Relaxed structures: Pnma PtSi(011) on Pnma PtGe(011)

1 cell of PtSi(011) on 1 of PtGe(011), with [100] along [100]; the film is strained by +2.8% and +2.6% in the plane and −2.2% along its normal. The learned potential PET-MAD placed the film on the substrate, for up to three pairs of terminations. DFT then relaxed up to 6 Å on each side of the interface, with the rest of the substrate held and the rest of the film rigid, and the same atoms of each slab alone.

The interface (16 Ge, 32 Pt and 16 Si atoms), relaxed in r2SCAN+rVV10:
64
Lattice="5.7568 0 0 0 7.1339 0 0 0 38.4" pbc="T T F"
Ge 4.763 3.074 7.584
Ge 3.878 6.644 7.582
Pt 2.877 1.638 8.513
Pt 5.756 5.206 8.518
Pt 5.699 0.985 8.733
Pt 2.938 4.552 8.732
Ge 1.068 3.094 9.527
Ge 1.812 6.663 9.528
Ge 4.002 1.337 10.68
Ge 4.634 4.902 10.682
Pt 2.84 3.409 11.58
Pt 0.037 6.978 11.582
Pt 5.752 2.833 11.869
Pt 2.883 6.4 11.869
Ge 1.809 1.363 12.787
Ge 1.07 4.93 12.787
Ge 3.948 3.243 13.815
Ge 4.687 6.81 13.815
Pt 5.742 1.783 14.696
Pt 2.894 5.349 14.695
Pt 2.864 1.171 15.078
Pt 0.016 4.738 15.08
Ge 1.821 3.287 15.932
Ge 1.059 6.855 15.933
Ge 4.685 1.6 16.963
Ge 3.953 5.166 16.961
Pt 2.919 0.136 17.919
Pt 5.718 3.705 17.924
Pt 2.898 3.096 18.234
Pt 5.74 6.665 18.239
Ge 1.067 1.643 19.036
Ge 1.815 5.208 19.033
Si 4.712 3.498 20.114
Si 3.928 7.061 20.111
Pt 2.99 2.037 20.979
Pt 5.654 5.61 20.987
Pt 0.062 1.443 21.32
Pt 2.825 5.003 21.311
Si 1.039 3.563 22.056
Si 1.845 7.125 22.05
Si 3.924 1.792 23.185
Si 4.718 5.364 23.19
Pt 5.696 0.347 23.999
Pt 2.947 3.907 23.989
Pt 0.071 3.311 24.264
Pt 2.815 6.87 24.253
Si 1.844 1.852 25.056
Si 1.042 5.423 25.063
Si 4.743 0.119 26.191
Si 3.9 3.684 26.185
Pt 5.695 2.234 27.04
Pt 2.945 5.792 27.029
Pt 2.852 1.607 27.222
Pt 0.033 5.184 27.233
Si 1.817 3.714 28.046
Si 1.068 0.15 28.05
Si 4.69 1.875 29.285
Si 3.949 5.444 29.282
Pt 2.827 0.412 29.923
Pt 0.051 3.98 29.932
Pt 2.867 3.34 30.151
Pt 0.012 6.909 30.155
Si 1.029 1.891 30.89
Si 1.854 5.457 30.891

The strained slab of Pnma PtSi(011) alone (16 Pt and 16 Si atoms), relaxed in r2SCAN+rVV10:
32
Lattice="5.7568 0 0 0 7.1339 0 0 0 24" pbc="T T F"
Si 3.953 0.051 6.62
Si 4.694 3.618 6.621
Pt 2.923 2.158 7.513
Pt 5.723 5.725 7.517
Pt 5.723 1.486 7.724
Pt 2.923 5.053 7.719
Si 1.839 0.034 8.271
Si 1.052 3.601 8.274
Si 3.979 1.752 9.576
Si 4.666 5.321 9.578
Pt 5.701 0.266 10.417
Pt 2.944 3.83 10.411
Pt 0.094 3.242 10.568
Pt 2.794 6.805 10.561
Si 1.846 1.768 11.406
Si 1.043 5.337 11.411
Si 4.745 0.021 12.559
Si 3.903 3.586 12.552
Pt 5.698 2.136 13.408
Pt 2.948 5.694 13.396
Pt 2.855 1.509 13.59
Pt 0.036 5.086 13.601
Si 1.071 0.052 14.418
Si 1.82 3.615 14.413
Si 3.952 5.346 15.65
Si 4.693 1.777 15.652
Pt 2.83 0.314 16.291
Pt 0.053 3.882 16.3
Pt 2.87 3.242 16.518
Pt 0.015 6.811 16.523
Si 1.031 1.793 17.258
Si 1.857 5.359 17.259
